Relaxed structures: P63/mmc La(0001) on P42/mnm TaO2(100)

7 cells of La(0001) on 6 of TaO2(100), with [1-540] along [01-3]; the film is strained by −0.3% and −0.4% in the plane and +0.5% along its normal. The learned potential PET-MAD placed the film on the substrate, for up to three pairs of terminations. DFT then relaxed up to 6 Å on each side of the interface, with the rest of the substrate held and the rest of the film rigid, and the same atoms of each slab alone.

The interface (La28O60Ta30), relaxed in r2SCAN+rVV10:
118
Lattice="8.5602 4.948 0 -8.5602 4.948 0 0 0 35.84" pbc="T T F"
O -7.13 5.333 6.716
O -4.277 5.333 6.716
O -1.423 5.333 6.716
O 1.43 5.333 6.716
O 4.283 5.333 6.716
O 7.137 5.333 6.716
Ta -5.702 4.895 7.952
Ta -2.848 4.895 7.952
Ta 0.005 4.895 7.952
Ta 2.858 4.895 7.952
Ta 5.712 4.895 7.952
Ta 0.005 9.843 7.952
O -4.277 3.616 8.645
O -1.424 3.616 8.645
O 1.429 3.616 8.645
O 4.283 3.616 8.645
O -1.424 8.564 8.645
O 1.429 8.564 8.645
O -0.004 1.283 9.303
O -5.711 6.231 9.303
O -2.858 6.231 9.303
O -0.004 6.231 9.303
O 2.849 6.231 9.303
O 5.702 6.231 9.303
Ta -1.427 2.454 10.329
Ta 1.426 2.454 10.329
Ta -4.281 7.402 10.329
Ta -1.427 7.402 10.329
Ta 1.426 7.402 10.329
Ta 4.279 7.402 10.329
O -5.711 3.616 11.298
O -2.858 3.616 11.298
O -0.004 3.616 11.298
O 2.849 3.616 11.298
O 5.703 3.616 11.298
O -0.004 8.564 11.298
O -1.429 1.103 11.75
O 1.424 1.103 11.75
O -4.283 6.051 11.75
O -1.429 6.051 11.75
O 1.424 6.051 11.75
O 4.277 6.051 11.75
Ta 0 0 12.795
Ta -5.707 4.948 12.795
Ta -2.853 4.948 12.795
Ta 0 4.948 12.795
Ta 2.853 4.948 12.795
Ta 5.707 4.948 12.795
O -4.289 3.846 13.795
O -1.432 3.81 13.765
O 4.266 3.822 13.758
O 1.432 3.86 13.842
O -1.407 8.826 13.85
O 1.433 8.796 13.83
O 0.09 1.297 14.248
O -2.725 6.313 14.161
O 2.797 6.301 14.194
O -5.746 6.36 14.209
O 0.011 6.351 14.235
O 5.681 6.358 14.211
Ta -1.314 2.455 15.222
Ta -4.143 7.429 15.216
Ta 1.362 2.459 15.289
Ta -1.481 7.43 15.3
Ta 1.479 7.429 15.29
Ta 4.168 7.401 15.259
O -2.867 3.54 16.099
O 2.948 3.498 16.232
O -0.023 3.554 16.33
O 0.015 8.543 16.301
O -4.272 5.873 16.407
O 5.675 3.446 16.485
O -5.731 3.413 16.557
O 4.31 5.952 16.578
O -1.563 1.145 16.736
O -1.3 6.012 16.689
O 1.421 5.997 16.717
O 1.461 1.197 16.927
Ta -2.784 4.881 17.561
Ta 2.906 4.928 17.634
Ta -5.501 5.006 17.678
Ta 8.364 4.993 17.717
Ta 0.039 4.874 17.787
Ta 5.644 4.96 17.862
O -1.387 8.6 18.722
O -4.004 3.853 18.781
O 3.974 3.716 18.855
O -7.192 4.662 18.988
O 1.656 5.233 19.214
O -1.469 5.362 19.155
La 1.709 2.428 19.555
La -2.026 2.75 19.808
La -3.017 7.181 19.813
La -5.584 3.852 20.566
La 7.874 4.748 20.795
La 3.874 5.297 20.852
La 0.178 5.497 21.026
La -5.107 6.082 23.437
La -0.14 1.832 23.476
La -3.722 2.434 23.579
La 5.929 3.633 23.592
La 1.105 8.013 23.649
La 2.177 4.36 23.655
La -1.657 5.117 23.679
La 1.953 2.381 26.576
La -1.716 3.088 26.576
La -5.384 3.795 26.576
La 4.399 5.209 26.576
La 0.73 5.915 26.576
La -2.938 6.622 26.576
La -0.493 9.45 26.576
La 3.979 3.098 29.347
La 0.311 3.805 29.347
La -3.358 4.512 29.347
La -7.027 5.219 29.347
La 6.425 5.926 29.347
La 2.756 6.633 29.347
La -0.912 7.34 29.347

The strained slab of P63/mmc La(0001) alone (La28), relaxed in r2SCAN+rVV10:
28
Lattice="8.5602 4.948 0 -8.5602 4.948 0 0 0 22.4" pbc="T T F"
La 2.534 2.603 6.861
La -1.137 3.309 6.861
La -4.807 4.014 6.86
La 4.98 5.429 6.861
La 1.309 6.137 6.862
La -2.356 6.844 6.86
La 0.09 9.67 6.864
La 0.351 1.845 9.696
La -3.319 2.55 9.694
La 6.465 3.965 9.698
La 2.798 4.671 9.696
La -0.874 5.378 9.695
La -4.542 6.085 9.696
La 1.573 8.205 9.698
La 2.505 2.595 12.763
La -1.164 3.302 12.763
La -4.832 4.009 12.763
La 4.951 5.423 12.763
La 1.282 6.13 12.763
La -2.387 6.837 12.763
La 0.059 9.664 12.763
La -1.583 1.192 15.534
La 4.531 3.312 15.534
La 0.863 4.019 15.534
La -2.806 4.726 15.534
La -6.475 5.433 15.534
La 3.308 6.847 15.534
La -0.36 7.554 15.534
